Relaxed structures: Fm-3m NaCl(110) on Pbam Bi2Al4O9(010)

2 cells of NaCl(110) on 1 of Bi2Al4O9(010), with [001] along [001]; the film is strained by +2.3% and −2.0% in the plane and +0.5% along its normal. The learned potential PET-MAD placed the film on the substrate, for up to three pairs of terminations. DFT then relaxed up to 6 Å on each side of the interface, with the rest of the substrate held and the rest of the film rigid, and the same atoms of each slab alone.

The interface (20 Al, 10 Bi, 20 Cl, 20 Na and 45 O atoms), relaxed in r2SCAN+rVV10:
115
Lattice="5.6766 0 0 0 7.6954 0 0 0 56" pbc="T T F"
Bi 5.572 1.95 7.314
O 1.671 2.85 7.561
O 4.438 3.17 8.488
Al 2.818 2.617 8.845
O 0.07 0.734 9.071
O 2.887 0.828 9.134
Al 1.49 7.62 9.999
Al 4.265 7.638 10.008
O 2.351 3.442 10.316
O 2.864 6.432 10.377
O 0.027 6.534 10.461
Bi 0.128 2.687 11.203
Al 2.767 4.877 11.217
O 4.269 0.934 11.545
O 1.446 0.922 11.554
O 4.231 4.781 12.244
O 1.386 4.856 12.335
Al 2.868 1.151 12.629
Bi 5.615 6.415 12.602
O 2.83 2.782 13.255
O 0 2.746 13.39
O 2.838 0 13.944
Al 1.477 3.848 13.944
Al 4.199 3.848 13.944
O 0 4.949 14.499
O 2.838 4.905 14.65
Bi 0 1.285 15.282
Al 2.838 6.551 15.258
O 1.421 2.874 15.614
O 4.256 2.874 15.614
O 1.421 6.722 16.325
O 4.256 6.722 16.325
Al 2.838 2.703 16.682
Bi 0 5.132 16.658
O 2.838 1.058 17.289
O 0 1.102 17.441
Al 1.477 0 17.995
Al 4.199 0 17.995
O 2.838 3.848 17.995
O 0 6.594 18.549
O 2.838 6.638 18.701
Bi 0 2.563 19.332
Al 2.838 4.992 19.308
O 1.421 0.974 19.665
O 4.256 0.974 19.665
O 1.421 4.821 20.376
O 4.256 4.821 20.376
Al 2.838 1.145 20.733
Bi 0 6.411 20.709
O 2.838 2.79 21.34
O 0 2.746 21.492
O 2.838 0 22.046
Al 1.477 3.848 22.046
Al 4.199 3.848 22.046
O 0.017 4.941 22.638
O 2.836 4.905 22.74
Al 2.871 6.54 23.35
Bi 5.614 1.293 23.409
O 1.398 2.828 23.664
O 4.225 2.913 23.764
O 1.459 6.762 24.425
O 4.268 6.752 24.437
Al 2.763 2.809 24.797
Bi 0.119 5.021 24.814
O 0.035 1.156 25.562
O 2.874 1.24 25.624
O 2.322 4.215 25.745
Al 1.502 0.045 25.977
Al 4.282 0.026 25.98
O 0.103 6.834 26.807
O 2.906 6.843 26.883
Al 2.835 5.053 27.192
O 4.452 4.469 27.521
O 1.767 4.852 28.584
Bi 5.561 5.74 28.681
Na 2.239 4.025 30.693
Na 2.189 0.239 31.04
Cl 4.984 0.303 31.003
Cl 5.015 4.011 31.008
Cl 2.156 5.953 32.809
Cl 2.167 2.178 32.858
Na 5.009 2.153 32.94
Na 4.995 5.989 32.875
Na 2.16 0.211 34.85
Cl 4.998 0.208 34.878
Na 2.156 4.073 34.859
Cl 4.995 4.077 34.888
Cl 2.157 2.142 36.847
Na 4.996 2.142 36.847
Cl 2.157 5.99 36.847
Na 4.996 5.99 36.847
Na 2.157 0.218 38.821
Cl 4.996 0.218 38.821
Na 2.157 4.066 38.821
Cl 4.996 4.066 38.821
Cl 2.157 2.142 40.795
Na 4.996 2.142 40.795
Cl 2.157 5.99 40.795
Na 4.996 5.99 40.795
Na 2.157 0.218 42.768
Cl 4.996 0.218 42.768
Na 2.157 4.066 42.768
Cl 4.996 4.066 42.768
Na 4.992 2.143 44.714
Na 4.992 5.991 44.714
Cl 2.158 2.141 44.76
Cl 2.158 5.989 44.76
Cl 4.997 0.219 46.698
Cl 4.997 4.067 46.698
Na 2.164 0.221 46.787
Na 2.164 4.069 46.787
Na 4.998 2.141 48.528
Na 4.998 5.988 48.528
Cl 2.161 2.143 48.715
Cl 2.161 5.99 48.715

The strained slab of Fm-3m NaCl(110) alone (20 Cl and 20 Na atoms), relaxed in r2SCAN+rVV10:
40
Lattice="5.6766 0 0 0 7.6954 0 0 0 32" pbc="T T F"
Cl 4.983 0.204 7.093
Cl 4.983 4.052 7.093
Na 2.142 0.205 7.278
Na 2.142 4.053 7.278
Na 4.983 2.13 9.021
Na 4.983 5.978 9.021
Cl 2.143 2.131 9.109
Cl 2.143 5.979 9.109
Cl 4.982 0.205 11.05
Cl 4.982 4.053 11.05
Na 2.144 0.207 11.091
Na 2.144 4.055 11.091
Cl 2.144 2.13 13.039
Na 4.982 2.13 13.039
Cl 2.144 5.978 13.039
Na 4.982 5.978 13.039
Na 2.144 0.206 15.013
Cl 4.982 0.206 15.013
Na 2.144 4.054 15.013
Cl 4.982 4.054 15.013
Cl 2.144 2.13 16.986
Na 4.982 2.13 16.986
Cl 2.144 5.978 16.986
Na 4.982 5.978 16.986
Na 2.144 0.206 18.96
Cl 4.982 0.206 18.96
Na 2.144 4.054 18.96
Cl 4.982 4.054 18.96
Na 4.979 2.131 20.905
Na 4.979 5.979 20.905
Cl 2.145 2.129 20.951
Cl 2.145 5.977 20.951
Cl 4.984 0.207 22.89
Cl 4.984 4.055 22.89
Na 2.151 0.208 22.978
Na 2.151 4.056 22.978
Na 4.985 2.128 24.719
Na 4.985 5.976 24.719
Cl 2.148 2.13 24.907
Cl 2.148 5.978 24.907
